Relaxed point defects in Ag2CdSnTe3S (Cm)

Each is one defect in a periodic cell, named by the atoms that it adds and removes. Nearby atoms may have rearranged, and its site needn't be the most stable one. Unless it was free, the lattice is the bulk crystal's, which may come from another functional.

Ag in place of one S atom (Ag13Cd6S5Sn6Te18, charge -3), loosely relaxed in r2SCAN+rVV10:
48
Lattice="4.2886 8.9203 -6.316 4.4285 8.9203 6.3143 8.7171 -8.9203 -0.0017" pbc="T T T"
Ag 12.449 0.255 -5.752
S 8.606 4.445 -4.679
Cd 5.853 8.439 -4.208
Sn 11.025 0.074 -3.409
Sn 6.624 4.359 -3.198
Cd 10.721 4.399 -3.18
Te 6.484 10.78 -2.01
Te 2.478 2.333 -1.83
Te 6.436 6.757 -1.82
Te 10.967 11.228 -1.688
Te 6.564 -2.567 -1.638
Te 10.83 -2.152 -1.638
Te 10.964 6.77 -1.607
Te 6.538 2.133 -1.549
Te 10.848 2.181 -1.502
Te 15.547 6.563 -1.49
Ag 9.015 -6.147 -0.382
Ag 13.278 2.625 -0.185
Ag 8.625 7.164 -0.172
Ag 8.59 10.875 -0.234
Ag 8.643 -1.856 0.028
Ag 4.333 6.476 -0.008
Ag 13.212 6.655 0.009
Ag 9.269 15.673 0.058
Ag 4.493 -2.455 0.157
Ag 8.705 2.116 0.22
Ag 4.426 2.387 0.228
Ag 12.976 11.291 0.231
Te 8.746 4.715 1.135
Te 4.425 9.014 1.239
Te 8.924 13.264 1.301
S 13.179 4.553 1.383
Te 8.782 -4.261 1.518
Te 4.463 -0.039 1.488
S 4.237 4.501 1.549
S 8.618 9.022 1.511
S 8.842 0.066 1.622
Te 12.889 8.898 1.594
Cd 6.512 4.439 2.753
Cd 15.224 4.661 2.83
Sn 11.072 4.017 2.869
Sn 6.616 8.969 2.932
Sn 6.783 0.032 3.011
Cd 10.98 -0.114 3.071
Sn 2.333 4.348 3.143
Cd 10.599 8.673 3.164
Te 6.896 6.703 4.456
Te 11.042 1.694 5.209

Ag in place of one Te atom (Ag13Cd6S6Sn6Te17, charge +1), loosely relaxed in r2SCAN+rVV10:
48
Lattice="4.2886 8.9203 -6.316 4.4285 8.9203 6.3143 8.7171 -8.9203 -0.0017" pbc="T T T"
S 12.948 0.012 -4.805
S 8.638 4.34 -4.794
Cd 10.92 4.623 -3.607
Cd 6.409 8.887 -3.465
Sn 6.596 4.497 -3.381
Sn 11.038 0.417 -3.251
Ag 9.459 2.404 -2.385
Te 6.685 2.192 -1.778
Te 6.26 11.151 -1.758
Te 6.479 -2.241 -1.673
Te 10.902 -1.946 -1.695
Te 2.278 2.295 -1.713
Te 10.821 6.643 -1.7
Te 15.256 6.627 -1.714
Te 6.497 6.664 -1.688
Te 10.827 11.124 -1.683
Ag 8.775 -6.998 -0.084
Ag 8.693 -1.999 -0.065
Ag 4.278 6.325 -0.055
Ag 13.033 6.319 -0.149
Ag 8.507 10.904 -0.15
Ag 4.313 -2.555 0.029
Ag 4.43 2.38 0.016
Ag 8.652 7.007 -0.002
Ag 13.003 11.205 0.047
Ag 8.654 15.855 0.035
Ag 8.545 2.055 0.302
Ag 13.382 2.44 0.443
Te 8.923 -4.495 1.166
Te 13.325 8.744 1.242
Te 8.832 13.349 1.237
Te 4.507 -0.067 1.292
Te 8.948 4.53 1.266
Te 4.503 8.802 1.295
S 8.711 -0.066 1.536
S 4.394 4.401 1.508
S 8.701 8.994 1.487
S 13.099 4.557 1.601
Cd 10.956 8.793 2.753
Cd 10.899 -0.004 2.94
Sn 2.377 4.441 2.931
Cd 6.579 4.471 2.919
Sn 6.708 -0.018 2.992
Sn 11.107 4.441 3.04
Cd 15.307 4.675 3
Sn 6.742 8.956 2.988
Te 10.94 2.226 4.674
Te 6.581 6.735 4.652

Ag in place of one Te atom (Ag13Cd6S6Sn6Te17, charge -1), loosely relaxed in r2SCAN+rVV10:
48
Lattice="4.2886 8.9203 -6.316 4.4285 8.9203 6.3143 8.7171 -8.9203 -0.0017" pbc="T T T"
S 12.859 -0.017 -4.794
S 8.615 4.488 -4.642
Cd 6.634 8.896 -3.99
Sn 10.922 -0.003 -3.307
Cd 10.872 4.545 -3.288
Sn 6.6 4.461 -3.204
Te 6.49 6.814 -1.794
Te 10.945 6.89 -1.799
Te 6.533 10.992 -1.807
Te 10.982 10.981 -1.788
Te 10.937 -2.248 -1.684
Te 2.036 2.168 -1.702
Te 10.93 2.228 -1.668
Te 15.217 6.603 -1.619
Te 6.468 -2.21 -1.498
Te 6.508 2.226 -1.491
Ag 8.721 6.987 -0.162
Ag 8.758 10.847 -0.162
Ag 4.159 2.61 -0.073
Ag 4.143 -2.638 -0.01
Ag 8.779 -1.965 0.015
Ag 13.157 2.504 -0.003
Ag 4.429 6.415 0.041
Ag 8.582 -6.915 0.084
Ag 8.796 2.062 0.091
Ag 12.956 6.475 0.054
Ag 12.968 11.466 0.096
Ag 8.621 15.764 0.131
Ag 4.524 -0.008 0.826
Te 8.886 -4.448 1.312
Te 8.852 4.582 1.302
Te 4.569 8.925 1.29
Te 13.101 8.949 1.339
Te 8.89 13.257 1.309
S 9.037 0.021 1.484
S 8.755 8.922 1.5
S 4.353 4.424 1.574
S 13.009 4.483 1.569
Sn 6.724 0.018 2.498
Cd 15.242 4.433 2.902
Cd 11.039 -0.035 3.019
Sn 2.355 4.39 3.037
Cd 6.551 4.37 3.002
Sn 11.022 4.505 3.047
Sn 6.78 8.889 2.954
Cd 10.828 8.93 3.03
Te 6.471 6.704 4.628
Te 10.879 2.278 4.682

Ag in place of one Te atom (Ag13Cd6S6Sn6Te17, charge -3), relaxed in r2SCAN+rVV10:
48
Lattice="4.2886 8.9203 -6.316 4.4285 8.9203 6.3143 8.7171 -8.9203 -0.0017" pbc="T T T"
S 12.967 -0.096 -4.856
S 8.815 4.357 -4.61
Cd 6.32 8.933 -3.367
Sn 10.989 0.068 -3.277
Sn 6.729 4.472 -3.311
Cd 10.981 3.82 -2.963
Te 10.91 6.508 -1.853
Te 10.801 -2.398 -1.816
Te 2.236 1.902 -1.775
Te 15.316 6.709 -1.801
Te 6.431 -2.221 -1.659
Te 6.68 2.207 -1.683
Te 10.832 11.178 -1.699
Te 6.469 6.685 -1.595
Te 6.319 11.257 -1.643
Ag 10.963 1.746 -1.208
Ag 12.693 3.706 -0.677
Ag 8.765 -6.981 -0.057
Ag 8.668 -2.082 -0.065
Ag 4.363 2.523 -0.092
Ag 13.064 6.478 -0.13
Ag 8.804 7.011 -0.145
Ag 8.581 10.91 -0.054
Ag 8.797 15.772 -0.109
Ag 4.15 6.723 0.023
Ag 12.994 11.426 0.027
Ag 4.382 -2.526 0.282
Ag 8.552 2.059 0.326
Te 12.519 0.509 0.676
Te 13.25 8.886 1.193
Te 8.782 -4.521 1.317
Te 4.385 0.076 1.343
Te 8.892 4.557 1.298
Te 8.911 13.35 1.327
S 4.394 4.575 1.423
S 8.542 -0.096 1.52
S 8.844 8.925 1.459
S 13.116 4.591 1.635
Sn 6.514 8.678 2.555
Cd 10.809 0.055 2.781
Cd 10.965 8.889 2.826
Sn 2.384 4.455 2.867
Cd 6.526 4.536 2.953
Sn 11.099 4.483 3.011
Cd 6.599 13.118 3.013
Sn 6.597 -0.044 3.053
Te 10.92 2.245 4.641
Te 6.799 6.679 4.696

Ag in place of one Te atom (Ag13Cd6S6Sn6Te17, charge -2, atomic moments summing to 0.6 μB), loosely relaxed in r2SCAN+rVV10:
48
Lattice="4.2886 8.9203 -6.316 4.4285 8.9203 6.3143 8.7171 -8.9203 -0.0017" pbc="T T T"
S 12.963 -0.093 -4.883
S 8.796 4.339 -4.588
Sn 10.964 0.15 -3.375
Cd 6.31 8.895 -3.376
Sn 6.714 4.454 -3.282
Cd 10.958 3.812 -3.009
Te 10.834 -2.253 -1.827
Te 2.247 1.95 -1.779
Te 10.85 6.491 -1.795
Te 15.318 6.7 -1.795
Te 6.451 -2.238 -1.655
Te 6.704 2.177 -1.672
Te 10.811 11.117 -1.722
Te 6.373 11.249 -1.686
Te 6.444 6.671 -1.582
Ag 10.965 1.724 -1.184
Ag 12.798 3.639 -0.684
Ag 8.832 15.79 -0.156
Ag 8.774 -6.976 -0.076
Ag 8.706 -2.107 -0.074
Ag 4.381 2.515 -0.103
Ag 13.062 6.462 -0.138
Ag 8.743 7.024 -0.091
Ag 8.588 10.942 -0.015
Ag 12.957 11.44 0.018
Ag 4.14 6.803 0.115
Ag 4.392 -2.561 0.273
Ag 8.576 2.023 0.329
Te 12.541 0.609 0.749
Te 13.209 8.889 1.161
Te 8.778 -4.532 1.327
Te 4.378 0.05 1.323
Te 8.907 4.529 1.276
Te 8.919 13.384 1.331
S 4.384 4.588 1.399
S 8.54 -0.139 1.528
S 8.826 8.945 1.476
S 13.115 4.578 1.619
Sn 6.512 8.688 2.579
Cd 10.79 0.066 2.816
Cd 10.944 8.865 2.838
Sn 2.39 4.468 2.851
Cd 6.521 4.498 2.934
Sn 6.584 -0.102 3.022
Sn 11.101 4.469 3.008
Cd 6.597 13.199 3.03
Te 10.905 2.254 4.671
Te 6.825 6.649 4.672

Ag in place of one Sn atom (Ag13Cd6S6Sn5Te18, charge -3), relaxed in r2SCAN+rVV10:
48
Lattice="4.2886 8.9203 -6.316 4.4285 8.9203 6.3143 8.7171 -8.9203 -0.0017" pbc="T T T"
S 4.384 8.916 -4.922
S 8.654 4.446 -4.784
Cd 6.383 8.919 -3.486
Ag 11.134 -0.02 -3.418
Cd 10.804 4.272 -3.273
Sn 6.661 4.452 -3.332
Te 2.161 2.24 -1.759
Te 6.508 -2.227 -1.68
Te 10.887 2.091 -1.652
Te 6.503 2.234 -1.685
Te 6.501 6.678 -1.69
Te 10.864 6.674 -1.733
Te 15.208 6.652 -1.677
Te 10.865 11.149 -1.691
Te 6.49 11.152 -1.676
Te 10.879 -2.118 -1.648
Ag 8.731 -6.92 -0.006
Ag 4.321 -2.487 0.014
Ag 8.712 -2.004 -0.003
Ag 8.714 1.997 -0.027
Ag 4.286 2.442 -0.018
Ag 12.971 2.534 -0.001
Ag 4.269 6.409 -0.012
Ag 12.98 6.525 0.041
Ag 8.689 6.937 -0.022
Ag 8.663 10.907 0
Ag 13.016 11.328 0.04
Ag 8.683 15.834 -0.008
Te 4.519 8.923 1.247
Te 8.811 -4.462 1.322
Te 4.535 -0.005 1.309
Te 8.868 4.474 1.291
Te 13.274 8.926 1.316
Te 8.864 13.37 1.303
S 8.722 0.01 1.513
S 4.355 4.425 1.525
S 13.111 4.501 1.544
S 8.72 8.915 1.521
Cd 10.99 8.918 2.811
Cd 10.917 -0.002 2.909
Cd 6.542 4.458 2.902
Sn 6.749 -0.005 2.991
Sn 2.34 4.44 2.969
Sn 11.108 4.479 2.977
Cd 15.271 4.639 3.027
Sn 6.716 8.915 2.961
Te 10.94 2.265 4.642
Te 6.593 6.696 4.617

Ag in place of one Sn atom (Ag13Cd6S6Sn5Te18, charge -2, atomic moments summing to 0.7 μB), relaxed in r2SCAN+rVV10:
48
Lattice="4.2886 8.9203 -6.316 4.4285 8.9203 6.3143 8.7171 -8.9203 -0.0017" pbc="T T T"
S 4.393 8.923 -4.906
S 8.656 4.428 -4.778
Cd 6.402 8.92 -3.465
Ag 11.138 -0.014 -3.427
Cd 10.826 4.27 -3.292
Sn 6.66 4.453 -3.33
Te 6.505 -2.233 -1.686
Te 6.514 2.232 -1.689
Te 2.177 2.254 -1.749
Te 6.487 6.673 -1.684
Te 10.854 6.655 -1.724
Te 15.217 6.655 -1.679
Te 10.854 11.131 -1.692
Te 6.483 11.165 -1.677
Te 10.843 -2.077 -1.639
Te 10.87 2.06 -1.638
Ag 8.727 -6.942 -0.031
Ag 4.328 -2.501 0.025
Ag 8.69 -2.02 0.026
Ag 8.703 1.994 0.005
Ag 4.305 2.441 -0.01
Ag 12.958 2.541 0.011
Ag 4.24 6.416 -0.009
Ag 12.986 6.524 0.024
Ag 8.674 6.942 -0.024
Ag 8.651 10.922 0.008
Ag 13.008 11.325 0.033
Ag 8.696 15.859 -0.025
Te 4.526 8.93 1.248
Te 8.833 -4.488 1.307
Te 4.526 -0.011 1.298
Te 8.88 4.474 1.279
Te 13.276 8.918 1.313
Te 8.869 13.395 1.292
S 8.705 -0.002 1.531
S 4.36 4.434 1.516
S 13.111 4.513 1.541
S 8.726 8.921 1.51
Cd 10.991 8.915 2.816
Cd 10.919 -0.002 2.91
Cd 6.549 4.45 2.903
Sn 6.729 8.934 2.949
Sn 6.724 -0.022 2.99
Sn 2.356 4.446 2.972
Sn 11.11 4.473 2.979
Cd 15.283 4.647 3.01
Te 10.934 2.261 4.641
Te 6.611 6.713 4.604

Cd in place of one S atom (Ag12Cd7S5Sn6Te18, charge +2), loosely relaxed in r2SCAN+rVV10:
48
Lattice="4.2886 8.9203 -6.316 4.4285 8.9203 6.3143 8.7171 -8.9203 -0.0017" pbc="T T T"
S 8.715 4.449 -4.799
Cd 4.469 7.22 -3.927
Sn 11.041 -0.054 -3.418
Sn 6.76 4.327 -3.366
Cd 10.833 4.375 -3.304
Cd 7.376 9.06 -2.772
Te 6.359 6.607 -1.752
Te 6.49 -2.204 -1.69
Te 2.432 2.146 -1.69
Te 10.795 2.102 -1.684
Te 6.524 2.21 -1.656
Te 10.817 6.701 -1.678
Te 15.072 6.724 -1.707
Te 10.866 11.174 -1.676
Te 10.583 -2.219 -1.628
Te 6.322 11.296 -1.596
Ag 8.763 -6.27 -0.671
Ag 8.724 15.368 -0.518
Ag 8.594 10.83 -0.161
Ag 4.07 6.457 -0.051
Ag 8.615 7.057 -0.066
Ag 8.664 1.999 0.049
Ag 12.994 11.378 0.044
Ag 4.401 -2.465 0.105
Ag 12.799 2.459 0.119
Ag 12.934 6.464 0.065
Ag 8.478 -2.001 0.205
Ag 4.469 2.509 0.184
Te 8.828 4.544 1.157
Te 4.533 8.89 1.192
Te 4.677 0.009 1.319
Te 13.206 8.93 1.273
Te 8.816 -4.489 1.353
Te 8.832 13.376 1.35
S 4.364 4.545 1.542
S 13.015 4.467 1.533
S 8.709 8.991 1.494
S 8.794 0.042 1.552
Cd 11.012 0.03 2.886
Cd 6.581 4.463 2.875
Sn 10.986 4.542 2.927
Sn 6.703 8.909 2.913
Cd 10.899 8.921 2.879
Sn 6.878 0.008 3.042
Cd 15.102 4.423 3.03
Sn 2.367 4.507 2.964
Te 10.795 2.3 4.544
Te 6.782 6.716 4.59

Cd in place of one S atom (Ag12Cd7S5Sn6Te18, charge -2), relaxed in r2SCAN+rVV10:
48
Lattice="4.2886 8.9203 -6.316 4.4285 8.9203 6.3143 8.7171 -8.9203 -0.0017" pbc="T T T"
Cd 12.986 0.187 -5.614
S 8.584 4.398 -4.73
Cd 6.279 8.727 -3.839
Sn 10.964 -0.034 -3.495
Sn 6.617 4.347 -3.242
Cd 10.699 4.358 -3.239
Te 2.586 2.312 -1.828
Te 6.455 6.698 -1.786
Te 6.559 10.872 -1.792
Te 6.552 -2.628 -1.646
Te 10.755 -2.155 -1.618
Te 6.569 2.13 -1.586
Te 10.82 2.11 -1.613
Te 10.89 6.719 -1.64
Te 11.017 11.234 -1.639
Te 15.191 6.498 -1.548
Ag 9.105 -6.094 -0.462
Ag 8.927 15.401 -0.367
Ag 13.115 2.543 -0.136
Ag 4.279 6.43 -0.068
Ag 8.621 7.132 -0.122
Ag 8.724 10.962 -0.059
Ag 8.574 -1.778 0.023
Ag 4.51 -2.501 0.165
Ag 8.732 2.117 0.194
Ag 12.976 6.498 0.173
Ag 13.11 11.23 0.179
Ag 4.539 2.494 0.254
Te 8.726 4.687 1.174
Te 4.415 8.937 1.234
Te 4.655 -0.015 1.378
Te 8.814 13.359 1.392
Te 8.765 -4.263 1.456
S 13.006 4.404 1.506
S 8.626 8.998 1.528
S 4.247 4.539 1.612
Te 12.822 8.848 1.565
S 8.846 0.09 1.652
Cd 6.524 4.484 2.844
Cd 15.066 4.619 2.913
Sn 6.609 8.987 2.918
Sn 10.907 3.899 2.975
Cd 10.996 -0.132 3.065
Sn 6.829 0.038 3.077
Sn 2.279 4.301 3.09
Cd 10.586 8.633 3.197
Te 6.883 6.78 4.554
Te 11.219 1.505 5.329

Cd in place of one S atom (Ag12Cd7S5Sn6Te18, charge -4), loosely relaxed in r2SCAN+rVV10:
48
Lattice="4.2886 8.9203 -6.316 4.4285 8.9203 6.3143 8.7171 -8.9203 -0.0017" pbc="T T T"
Cd 12.249 0.021 -5.794
S 8.577 4.37 -4.702
Cd 5.982 8.865 -4.424
Sn 10.791 -0.012 -3.401
Cd 10.716 4.362 -3.289
Sn 6.634 4.473 -3.094
Sn 6.793 13.235 -2.914
Te 6.4 7.131 -2.034
Te 6.49 10.464 -1.942
Te 2.412 2.326 -1.847
Te 10.972 11.279 -1.752
Te 6.636 -2.527 -1.694
Te 10.891 6.75 -1.653
Te 10.774 -2.217 -1.641
Te 6.59 2.108 -1.583
Te 10.818 2.13 -1.564
Te 15.576 6.848 -1.164
Ag 8.495 7.186 -0.271
Ag 13.264 2.447 -0.218
Ag 4.432 6.554 -0.163
Ag 8.622 10.902 -0.238
Ag 13.087 6.604 0.043
Ag 4.579 -2.581 0.139
Ag 4.459 2.527 0.112
Ag 13.099 11.272 0.064
Ag 9.439 15.574 0.12
Ag 8.661 -1.97 0.157
Ag 8.71 2.045 0.243
Ag 9.449 -6.593 0.277
Te 8.674 4.728 0.988
Te 4.621 -0.019 1.261
S 13.098 4.439 1.318
Te 12.998 0.04 1.357
S 4.234 4.592 1.443
Te 8.902 13.216 1.376
Te 12.733 8.925 1.525
S 8.54 8.999 1.494
Te 8.888 -4.324 1.661
S 8.848 0.031 1.703
Cd 6.455 4.477 2.628
Sn 10.964 4.087 2.81
Cd 15.142 4.631 2.771
Sn 6.557 8.962 2.933
Sn 6.751 0.043 3.014
Cd 10.485 8.715 3.172
Cd 10.906 0.048 3.324
Te 6.963 6.685 4.439
Te 11.316 2.108 5.219

Cd in place of one S atom (Ag12Cd7S5Sn6Te18, charge +1, atomic moments summing to 0.6 μB), loosely relaxed in r2SCAN+rVV10:
48
Lattice="4.2886 8.9203 -6.316 4.4285 8.9203 6.3143 8.7171 -8.9203 -0.0017" pbc="T T T"
S 8.816 4.439 -4.835
Cd 4.519 7.161 -3.952
Sn 11.117 -0.019 -3.472
Sn 6.787 4.331 -3.397
Cd 10.842 4.373 -3.289
Cd 7.372 9.074 -2.717
Te 6.51 -2.196 -1.692
Te 10.609 -2.189 -1.67
Te 10.791 2.097 -1.677
Te 2.415 2.173 -1.693
Te 6.345 6.67 -1.713
Te 10.838 6.705 -1.672
Te 15.068 6.758 -1.711
Te 10.867 11.178 -1.684
Te 6.512 2.164 -1.638
Te 6.311 11.333 -1.593
Ag 8.752 -6.275 -0.656
Ag 8.7 15.314 -0.499
Ag 8.593 10.794 -0.181
Ag 8.63 7.054 -0.079
Ag 8.648 1.994 0.042
Ag 4.056 6.447 -0.043
Ag 12.989 11.366 0.043
Ag 4.421 -2.456 0.102
Ag 12.794 2.448 0.117
Ag 12.948 6.475 0.087
Ag 8.524 -2.015 0.186
Ag 4.46 2.508 0.177
Te 8.813 4.542 1.153
Te 4.534 8.887 1.209
Te 4.645 0.013 1.349
Te 13.207 8.934 1.29
Te 8.722 13.308 1.327
Te 8.821 -4.49 1.361
S 8.793 0.032 1.542
S 4.37 4.541 1.547
S 12.976 4.461 1.532
S 8.7 8.972 1.504
Cd 11.004 0.048 2.877
Cd 6.579 4.483 2.878
Sn 10.96 4.543 2.936
Sn 6.699 8.915 2.935
Cd 10.896 8.927 2.884
Sn 6.873 0.007 3.031
Sn 2.37 4.535 2.968
Cd 15.082 4.45 2.996
Te 10.793 2.297 4.548
Te 6.765 6.718 4.619

Cd in place of one Te atom (Ag12Cd7S6Sn6Te17, charge +2), loosely relaxed in r2SCAN+rVV10:
48
Lattice="4.2886 8.9203 -6.316 4.4285 8.9203 6.3143 8.7171 -8.9203 -0.0017" pbc="T T T"
S 12.972 -0.014 -4.825
S 8.652 4.33 -4.768
Cd 10.94 4.842 -3.684
Cd 6.444 8.888 -3.451
Sn 11 0.184 -3.371
Sn 6.586 4.522 -3.391
Cd 9.636 2.396 -2.259
Te 6.715 2.183 -1.806
Te 6.228 11.147 -1.761
Te 6.474 -2.249 -1.672
Te 10.876 -2.009 -1.652
Te 2.286 2.267 -1.686
Te 15.258 6.629 -1.732
Te 6.474 6.668 -1.679
Te 10.815 6.712 -1.665
Te 10.814 11.163 -1.659
Ag 13.044 6.248 -0.183
Ag 8.471 10.92 -0.166
Ag 8.75 -7.011 -0.096
Ag 8.65 -2.006 -0.025
Ag 4.462 2.371 -0.002
Ag 4.283 6.329 -0.02
Ag 8.616 7.053 -0.005
Ag 12.999 11.229 0.046
Ag 8.673 15.847 -0.02
Ag 4.328 -2.563 0.054
Ag 8.464 2.1 0.381
Ag 13.39 2.453 0.458
Te 8.927 -4.513 1.151
Te 13.272 8.725 1.178
Te 8.824 13.36 1.228
Te 4.521 -0.068 1.292
Te 8.957 4.571 1.259
Te 4.508 8.814 1.294
S 8.7 -0.048 1.537
S 4.397 4.384 1.502
S 8.697 9.025 1.483
S 13.11 4.563 1.621
Cd 10.927 8.759 2.751
Cd 10.903 0.001 2.928
Sn 2.381 4.432 2.928
Cd 6.577 4.484 2.913
Sn 6.706 0.035 3.005
Sn 11.111 4.433 3.046
Cd 15.313 4.608 3.009
Sn 6.742 8.951 2.987
Te 10.927 2.218 4.672
Te 6.614 6.733 4.653

Cd in place of one Te atom (Ag12Cd7S6Sn6Te17, charge -2), relaxed in r2SCAN+rVV10:
48
Lattice="4.2886 8.9203 -6.316 4.4285 8.9203 6.3143 8.7171 -8.9203 -0.0017" pbc="T T T"
S 4.29 8.805 -4.894
S 8.711 4.428 -4.686
Cd 6.37 8.857 -3.458
Sn 6.658 4.466 -3.335
Sn 11.137 0.049 -3.185
Cd 10.792 4.09 -3.08
Te 10.74 -2.435 -1.813
Te 2.175 1.918 -1.813
Te 10.843 6.64 -1.792
Te 15.27 6.721 -1.799
Te 6.433 -2.207 -1.679
Te 6.603 2.215 -1.706
Te 10.87 11.126 -1.71
Te 6.428 11.188 -1.743
Te 6.496 6.676 -1.63
Cd 11.013 2.162 -1.185
Ag 13.024 6.594 -0.16
Ag 8.772 15.799 -0.171
Ag 4.284 2.562 -0.141
Ag 4.168 6.484 -0.126
Ag 8.738 7.063 -0.071
Ag 8.624 10.897 -0.06
Ag 8.762 -6.97 -0.035
Ag 8.631 -2.099 -0.036
Ag 13.01 11.4 0.049
Ag 4.342 -2.475 0.175
Ag 8.492 2.103 0.269
Ag 13.392 2.821 0.294
Te 12.371 0.308 0.608
Te 8.718 -4.528 1.347
Te 4.42 0.095 1.266
Te 8.892 4.573 1.282
Te 13.376 8.935 1.29
Te 8.889 13.37 1.266
S 8.546 -0.065 1.465
S 4.359 4.53 1.462
S 8.858 8.963 1.505
S 13.099 4.788 1.628
Sn 6.516 8.685 2.531
Cd 10.745 0.094 2.833
Cd 11.024 8.889 2.799
Sn 2.328 4.485 2.876
Cd 6.521 4.483 2.94
Sn 6.603 -0.026 2.976
Sn 11.083 4.498 3.013
Cd 6.6 13.128 2.962
Te 10.933 2.266 4.648
Te 6.753 6.669 4.622

Cd in place of one Te atom (Ag12Cd7S6Sn6Te17, charge -4), loosely relaxed in r2SCAN+rVV10:
48
Lattice="4.2886 8.9203 -6.316 4.4285 8.9203 6.3143 8.7171 -8.9203 -0.0017" pbc="T T T"
S 12.906 -0.029 -4.859
S 8.752 4.546 -4.768
Cd 6.864 8.779 -4.282
Sn 10.973 -0.044 -3.367
Cd 10.913 4.577 -3.416
Cd 6.39 -0.097 -3.059
Sn 6.865 4.491 -2.955
Te 6.698 10.789 -2.084
Te 6.513 7.185 -1.851
Te 10.833 -2.329 -1.773
Te 1.936 2.176 -1.798
Te 10.884 2.204 -1.741
Te 10.976 6.811 -1.707
Te 11.001 11.042 -1.712
Te 15.216 6.681 -1.614
Te 6.139 -2.074 -1.082
Te 6.291 2.01 -1.144
Ag 13.304 2.189 -0.359
Ag 4.418 6.41 -0.159
Ag 8.657 6.925 -0.138
Ag 8.68 10.894 -0.137
Ag 8.678 -1.9 -0.042
Ag 3.867 2.679 0.02
Ag 8.49 -6.878 0.07
Ag 8.785 1.98 0.1
Ag 13.028 6.449 0.144
Ag 13.073 11.449 0.085
Ag 8.65 15.671 0.113
Ag 3.665 -2.312 0.44
Cd 4.926 0.092 0.549
S 13.29 4.175 1.143
Te 8.967 -4.409 1.281
Te 8.96 4.523 1.259
Te 4.536 8.846 1.316
Te 13.042 8.931 1.415
Te 9.071 13.253 1.385
S 4.389 4.527 1.547
S 8.821 8.923 1.528
S 9.057 -0.019 1.607
Sn 6.789 0.004 2.697
Cd 6.586 13.306 2.654
Cd 6.665 4.306 2.842
Sn 11.416 4.847 2.894
Sn 6.803 8.86 2.92
Cd 11.085 0.132 3.144
Sn 2.408 4.421 3.078
Te 6.46 6.627 4.523
Te 10.906 2.493 4.587

Cd in place of one Te atom (Ag12Cd7S6Sn6Te17, charge +1, atomic moments summing to 0.6 μB), relaxed in r2SCAN+rVV10:
48
Lattice="4.2886 8.9203 -6.316 4.4285 8.9203 6.3143 8.7171 -8.9203 -0.0017" pbc="T T T"
S 8.624 4.439 -4.894
S 12.971 -0.056 -4.838
Cd 10.847 4.66 -3.56
Cd 6.422 8.839 -3.476
Sn 6.655 4.475 -3.413
Sn 11.037 0.187 -3.268
Cd 9.944 2.546 -1.912
Te 6.708 2.175 -1.79
Te 6.28 11.111 -1.769
Te 6.48 -2.24 -1.706
Te 10.864 -2.132 -1.678
Te 2.214 2.234 -1.696
Te 6.492 6.627 -1.7
Te 15.249 6.599 -1.718
Te 10.847 6.735 -1.698
Te 10.807 11.177 -1.675
Ag 4.448 2.418 -0.086
Ag 4.286 6.321 -0.053
Ag 13.032 6.365 -0.111
Ag 8.646 7.046 -0.061
Ag 8.493 10.909 -0.14
Ag 8.708 -7 -0.037
Ag 4.297 -2.45 -0.02
Ag 8.648 -1.989 -0.048
Ag 12.985 11.281 0.017
Ag 8.675 15.8 -0.018
Ag 8.376 2.094 0.427
Ag 13.392 2.441 0.429
Te 8.865 -4.49 1.194
Te 13.309 8.812 1.211
Te 8.857 13.333 1.246
Te 4.511 -0.002 1.277
Te 8.933 4.581 1.275
Te 4.494 8.802 1.271
S 8.706 -0.052 1.544
S 4.367 4.383 1.496
S 8.708 8.989 1.48
S 13.105 4.543 1.581
Cd 10.963 8.813 2.749
Cd 10.91 -0.028 2.947
Sn 2.348 4.416 2.921
Cd 6.544 4.475 2.893
Sn 6.698 0.046 2.996
Sn 11.114 4.43 3.03
Cd 15.321 4.541 2.964
Sn 6.74 8.944 2.959
Te 6.575 6.731 4.602
Te 10.922 2.217 4.656

Cd in place of one Sn atom (Ag12Cd7S6Sn5Te18, charge -2), relaxed in r2SCAN+rVV10:
48
Lattice="4.2886 8.9203 -6.316 4.4285 8.9203 6.3143 8.7171 -8.9203 -0.0017" pbc="T T T"
S 4.386 8.922 -4.881
S 8.649 4.456 -4.793
Cd 6.434 8.917 -3.462
Cd 11.069 -0.009 -3.38
Cd 10.818 4.352 -3.329
Sn 6.661 4.454 -3.336
Te 6.506 -2.244 -1.675
Te 10.884 -2.207 -1.656
Te 2.158 2.214 -1.73
Te 6.501 2.244 -1.681
Te 10.874 2.186 -1.652
Te 6.512 6.674 -1.69
Te 10.863 6.694 -1.723
Te 15.217 6.654 -1.676
Te 10.867 11.142 -1.7
Te 6.509 11.155 -1.679
Ag 8.708 -6.915 0.006
Ag 4.311 -2.482 0.009
Ag 8.704 -1.986 -0.013
Ag 8.693 1.992 -0.014
Ag 4.293 2.462 -0.007
Ag 13.003 2.503 -0.006
Ag 4.296 6.42 0
Ag 12.999 6.482 0.024
Ag 8.687 6.932 -0.011
Ag 8.675 10.9 0.004
Ag 13.024 11.363 0.021
Ag 8.679 15.845 0.002
Te 8.84 -4.451 1.306
Te 4.541 -0.001 1.289
Te 8.873 4.471 1.293
Te 4.519 8.92 1.256
Te 13.204 8.925 1.275
Te 8.876 13.371 1.285
S 8.727 0.007 1.514
S 4.355 4.436 1.533
S 13.097 4.478 1.534
S 8.714 8.913 1.522
Cd 10.917 -0.005 2.915
Cd 6.548 4.459 2.905
Cd 10.954 8.915 2.86
Sn 6.749 -0.002 2.98
Sn 2.348 4.444 2.975
Sn 11.104 4.471 2.978
Cd 15.271 4.553 2.976
Sn 6.716 8.911 2.963
Te 10.945 2.26 4.64
Te 6.585 6.701 4.618
